Relaxed surfaces of CuGeOBa (P4/nmm)

Miller indices refer to the conventional cell with roughly a = 4.0 Å, c = 9.1 Å. A slab's termination, or an adsorbate's site, needn't be the most stable one. Unless it was free, the lattice is the bulk crystal's, which may come from another functional.

A (001) slab (4 Ba, 4 Cu, 4 Ge and 4 O atoms), relaxed in r2SCAN+rVV10:
16
Lattice="4.0857 0 0 0 4.0857 0 0 0 30.9035" pbc="T T F"
O 1.021 1.021 7.932
Ba 3.064 3.064 8.139
Ge 1.021 1.021 9.82
Cu 3.064 1.021 11.068
Cu 1.021 3.064 11.068
Ge 3.064 3.064 12.316
Ba 1.021 1.021 14.018
O 3.064 3.064 14.234
O 1.021 1.021 16.67
Ba 3.064 3.064 16.885
Ge 1.021 1.021 18.587
Cu 3.064 1.021 19.836
Cu 1.021 3.064 19.836
Ge 3.064 3.064 21.084
Ba 1.021 1.021 22.764
O 3.064 3.064 22.972

A (001) slab with Ba2O2 beyond the crystal's formula (4 Ba, 2 Cu, 2 Ge and 4 O atoms), relaxed in r2SCAN+rVV10:
12
Lattice="4.0857 0 0 0 4.0857 0 0 0 27.4349" pbc="T T F"
Ba 1.021 1.021 8.023
O 3.064 3.064 8.187
O 1.021 1.021 10.547
Ba 3.064 3.064 10.758
Ge 1.021 1.021 12.477
Cu 3.064 1.021 13.717
Cu 1.021 3.064 13.717
Ge 3.064 3.064 14.958
Ba 1.021 1.021 16.677
O 3.064 3.064 16.887
O 1.021 1.021 19.248
Ba 3.064 3.064 19.412

A (001) slab with Ba2Cu2Ge2 beyond the crystal's formula (8 Ba, 8 Cu, 8 Ge and 6 O atoms), relaxed in r2SCAN+rVV10:
30
Lattice="4.0857 0 0 0 8.1714 0 0 0 30.9035" pbc="T T F"
O 1.021 3.068 8.024
Ba 3.064 1.2 8.181
Ba 3.064 4.934 8.184
Ge 1.021 7.153 9.553
Ge 1.021 3.066 9.949
Cu 3.064 7.153 10.979
Cu 1.021 0.887 11.07
Cu 3.064 3.062 11.123
Cu 1.021 5.247 11.067
Ge 3.064 1.006 12.32
Ge 3.064 5.124 12.314
Ba 1.021 3.065 14.008
Ba 1.021 7.15 14.024
O 3.064 1.008 14.24
O 3.064 5.122 14.23
O 1.021 3.078 16.664
O 1.021 7.135 16.673
Ba 3.064 1.021 16.896
Ba 3.064 5.107 16.88
Ge 1.021 3.08 18.583
Ge 1.021 7.133 18.589
Cu 1.021 1.023 19.781
Cu 3.064 3.199 19.834
Cu 3.064 7.01 19.837
Cu 1.021 5.105 19.924
Ge 3.064 1.019 20.954
Ge 3.064 5.104 21.35
Ba 1.021 2.886 22.722
Ba 1.021 7.323 22.719
O 3.064 1.018 22.88
